Relaxed surfaces of GeSiBe2N4 (Pmc21)

Miller indices refer to the conventional cell with roughly a = 2.9 Å, b = 10.1 Å, c = 4.7 Å. A slab's termination, or an adsorbate's site, needn't be the most stable one. Unless it was free, the lattice is the bulk crystal's, which may come from another functional.

A (010) slab (8 Be, 4 Ge, 16 N and 4 Si atoms), relaxed in r2SCAN with the first 16 atoms held:
32
Lattice="2.9207 0 0 0 4.7532 0 0 0 32.4389" pbc="T T F"
N 1.46 2.994 11.845
Be 1.46 4.731 11.893
N 0 0.505 12.733
Ge 0 2.352 12.74
N 0 2.881 14.529
Ge 0 4.729 14.522
N 1.46 0.617 15.417
Be 1.46 2.354 15.369
Be 1.46 0.025 17.04
N 1.46 2.969 17.022
Si 0 2.397 17.823
N 0 0.631 17.868
Si 0 0.021 19.511
N 0 3.007 19.466
N 1.46 0.592 20.312
Be 1.46 2.402 20.294
N 1.46 3.04 7.024
Be 1.46 4.655 7.212
Si 0 2.43 7.705
N 0 0.633 7.759
N 0 2.997 9.407
Si 0 0.004 9.451
N 1.46 0.594 10.226
Be 1.46 2.412 10.212
N 1.46 2.995 21.922
Be 1.46 4.736 21.979
N 0 0.493 22.805
Ge 0 2.332 22.791
N 0 2.891 24.623
Ge 0 4.751 24.654
Be 1.46 2.235 25.173
N 1.46 0.668 25.451

A (120) slab (20 Be, 10 Ge, 40 N and 10 Si atoms), relaxed in r2SCAN:
80
Lattice="4.7532 0 0 0 11.6434 0 0 0 24.9075" pbc="T T F"
N 0.685 2.341 6.955
N 0.526 10.866 6.967
N 0.664 5.114 7.102
N 0.693 7.982 7.103
Ge 2.27 10.895 7.077
Be 2.219 2.256 7.245
Be 2.249 7.943 7.231
Si 2.287 5.082 7.318
N 2.931 0.808 7.733
Ge 0.035 0.876 7.674
Be 0.05 3.637 7.714
N 3.056 6.522 7.724
Be 0.017 9.352 7.676
N 3.029 9.373 7.704
Si 0.078 6.601 7.777
N 3 3.639 7.876
N 0.612 0.823 9.496
N 0.586 6.5 9.524
N 0.505 9.405 9.498
Ge 2.341 9.412 9.479
Be 2.33 0.77 9.556
Si 2.385 3.606 9.572
N 0.641 3.655 9.576
Be 2.353 6.496 9.582
Be 0.039 2.204 10.347
N 3.004 5.048 10.338
N 2.992 7.902 10.289
Be 4.739 7.938 10.314
N 2.883 10.967 10.341
Ge 4.738 10.974 10.328
N 2.975 2.179 10.372
Si 0.026 5.082 10.361
Si 2.395 2.155 12.041
Be 2.394 5.033 12.032
N 0.589 5.053 12.034
N 0.502 7.928 12.021
Ge 2.35 7.938 12.024
Be 2.348 10.953 12.047
N 0.631 2.197 12.059
N 0.61 10.998 12.068
N 3.008 3.585 12.848
N 2.987 6.428 12.839
Be 0.018 0.749 12.875
N 2.966 0.729 12.874
Si 0.019 3.627 12.867
Be 4.724 6.473 12.861
N 2.879 9.497 12.887
Ge 4.727 9.488 12.884
Si 2.403 0.7 14.546
N 0.598 3.603 14.535
N 0.628 0.734 14.57
Be 2.416 3.578 14.56
N 0.506 6.459 14.566
Ge 2.361 6.452 14.579
N 0.615 9.524 14.619
Be 2.362 9.488 14.594
N 3.017 2.127 15.331
Si 0.008 2.176 15.335
Be 4.73 10.93 15.326
N 2.989 4.959 15.412
Be 4.706 5.012 15.352
N 2.882 8.02 15.409
Ge 4.717 8.013 15.428
N 2.962 10.926 15.383
N 0.623 2.143 17.032
Si 2.454 10.824 17.131
Be 2.427 2.145 17.193
Ge 2.412 4.906 17.234
N 0.554 4.974 17.174
N 0.653 8.052 17.204
Be 2.393 8.074 17.231
N 0.68 10.903 17.183
Si 4.663 0.7 17.59
Be 4.595 3.526 17.662
Be 4.626 9.483 17.677
N 3.041 0.668 17.805
Ge 4.647 6.53 17.83
N 3.069 9.444 17.805
N 2.902 6.559 17.941
N 3.061 3.442 17.953

A (160) slab (32 Be, 16 Ge, 64 N and 16 Si atoms), relaxed in r2SCAN with the first 64 atoms held:
128
Lattice="4.7532 0 0 0 20.2127 0 0 0 27.0961" pbc="T T F"
N 2.994 12.992 11.316
N 2.969 2.956 11.439
N 0.631 4.644 11.445
Si 2.397 4.621 11.405
Si 0.021 7.995 11.414
N 3.007 7.972 11.374
N 0.592 9.66 11.38
Be 2.402 9.651 11.365
Be 4.731 13.016 11.358
N 0.505 14.701 11.358
Ge 2.352 14.704 11.364
Be 0.025 2.965 11.454
N 2.881 18.128 11.46
Ge 4.729 18.124 11.454
N 0.617 19.837 11.502
Be 2.354 19.813 11.461
N 3.007 5.44 12.83
N 0.592 7.127 12.835
Be 2.402 7.119 12.82
N 2.994 10.46 12.772
Be 4.731 10.484 12.813
N 0.505 12.168 12.814
Ge 2.352 12.172 12.82
Be 0.025 0.433 12.91
N 2.969 0.424 12.894
N 0.631 2.111 12.9
Si 2.397 2.089 12.861
Si 0.021 5.462 12.869
N 2.881 15.596 12.916
Ge 4.729 15.592 12.91
Be 2.354 17.28 12.916
N 0.617 17.304 12.958
N 2.994 7.927 14.227
Si 0.021 2.93 14.324
N 3.007 2.907 14.285
N 0.592 4.595 14.291
Be 2.402 4.586 14.275
Be 4.731 7.951 14.269
N 0.505 9.636 14.269
Ge 2.352 9.639 14.275
N 2.969 18.104 14.35
Si 2.397 19.769 14.316
N 2.881 13.063 14.371
Ge 4.729 13.06 14.365
Be 2.354 14.748 14.372
N 0.617 14.772 14.413
Be 0.025 18.113 14.365
N 0.631 19.792 14.355
N 3.007 0.375 15.74
N 0.592 2.063 15.746
Be 2.402 2.054 15.731
N 2.994 5.395 15.682
Be 4.731 5.419 15.724
N 0.505 7.104 15.725
Ge 2.352 7.107 15.731
Si 0.021 0.398 15.78
N 2.881 10.531 15.827
Ge 4.729 10.528 15.821
Be 2.354 12.216 15.827
Be 0.025 15.581 15.82
N 2.969 15.572 15.805
Si 2.397 17.237 15.771
N 0.631 17.26 15.811
N 0.617 12.24 15.869
N 3.069 0.456 6.946
N 0.541 2.079 7.017
Be 4.645 0.579 7.221
Ge 2.29 2.04 7.153
N 3.055 18.086 8.423
Ge 2.376 19.741 8.394
N 0.519 19.759 8.412
N 2.933 3.114 8.451
Ge 0.034 3.189 8.455
N 0.686 4.813 8.545
N 3.066 8.005 8.599
N 0.668 9.615 8.591
Be 4.624 18.219 8.674
Be 2.229 4.605 8.756
Be 4.697 8.128 8.77
Si 2.305 9.486 8.765
N 3.043 10.575 9.829
Be 0.05 5.503 9.902
Si 0.073 10.628 9.928
N 3.043 15.537 9.915
N 0.522 17.219 9.865
Ge 2.384 17.203 9.855
N 2.874 0.478 9.975
Ge 4.727 0.501 10.008
Be 2.332 2.126 10.043
N 0.611 2.203 9.995
N 2.988 5.471 9.984
Si 2.409 7.11 9.95
N 0.645 7.175 9.983
N 0.668 12.162 10.062
Be 4.619 15.656 10.136
Be 2.233 12.06 10.153
Be 4.591 2.947 16.951
Be 2.284 19.667 16.962
N 3.042 2.753 17.116
N 0.662 19.743 17.123
Ge 2.411 4.384 17.218
N 0.547 4.458 17.237
Be 4.731 13.118 17.184
Si 2.383 14.718 17.209
N 3.018 18.107 17.218
N 2.892 7.994 17.316
Ge 4.739 8.011 17.32
N 2.958 13.087 17.263
N 0.612 14.746 17.268
Si 0.059 18.15 17.254
N 0.638 9.719 17.356
Be 2.383 9.725 17.389
Be 2.289 17.15 18.413
Be 2.276 6.974 18.502
Be 4.633 10.687 18.505
Ge 4.66 5.511 18.562
N 3.069 10.595 18.621
N 0.675 17.251 18.59
N 2.911 5.459 18.694
Si 2.454 12.123 18.731
N 3.014 15.625 18.659
Si 0.048 15.676 18.692
N 0.693 7.095 18.767
N 0.682 12.155 18.837
Si 4.694 13.27 19.859
Be 2.313 14.627 19.856
N 3.056 13.16 20.035
N 0.692 14.752 20.033

A (110) slab (16 Be, 8 Ge, 32 N and 8 Si atoms), relaxed in r2SCAN:
64
Lattice="4.7532 0 0 0 10.487 0 0 0 24.6243" pbc="T T F"
N 3.004 3.57 6.64
Ge 4.671 3.254 7.103
N 0.701 7.558 7.241
Be 2.284 7.647 7.349
N 3.065 9.052 7.524
Be 4.632 8.867 7.707
Si 2.49 4.653 7.919
N 0.719 4.727 7.967
N 3.053 6.25 8.221
Si 0.055 6.417 8.228
N 0.617 2.193 8.504
Be 2.273 2.164 8.856
Ge 2.359 9.592 9.048
N 0.506 9.61 9.172
Be 0.035 3.647 9.346
N 3.009 3.623 9.265
Ge 4.697 0.806 9.603
N 2.858 0.851 9.653
N 0.586 6.763 9.922
Be 2.381 6.8 9.936
N 2.966 8.37 10.388
Be 4.709 8.401 10.379
N 0.64 4.075 10.8
Si 2.401 4.052 10.815
Si 0.009 5.693 11.134
N 3 5.643 11.158
N 0.587 1.281 11.305
Be 2.331 1.223 11.367
Be 0.013 2.802 11.868
N 2.965 2.81 11.89
N 0.484 8.804 12.064
Ge 2.341 8.816 12.06
Ge 4.718 0.044 12.565
N 2.86 0.056 12.561
N 0.589 6.05 12.734
Be 2.39 6.058 12.756
N 2.964 7.579 13.319
Be 4.708 7.637 13.257
N 0.624 3.217 13.466
Si 2.385 3.167 13.49
Si 0.025 4.808 13.809
N 3.017 4.785 13.824
N 0.589 0.491 14.236
Be 2.332 0.459 14.245
Be 0.004 2.06 14.688
N 2.963 2.097 14.702
N 0.481 8.009 14.972
Ge 2.321 8.054 15.021
Be 2.411 5.213 15.279
N 0.633 5.237 15.359
N 2.883 9.737 15.452
Ge 4.736 9.755 15.576
Be 4.65 6.696 15.768
N 2.994 6.667 16.12
Si 2.431 2.443 16.396
N 0.676 2.61 16.403
N 3.095 4.133 16.658
Si 0.113 4.207 16.705
Be 2.255 10.48 16.917
N 0.688 10.295 17.1
Be 4.661 1.213 17.276
N 3.077 1.302 17.384
Ge 2.294 5.606 17.521
N 0.628 5.29 17.985
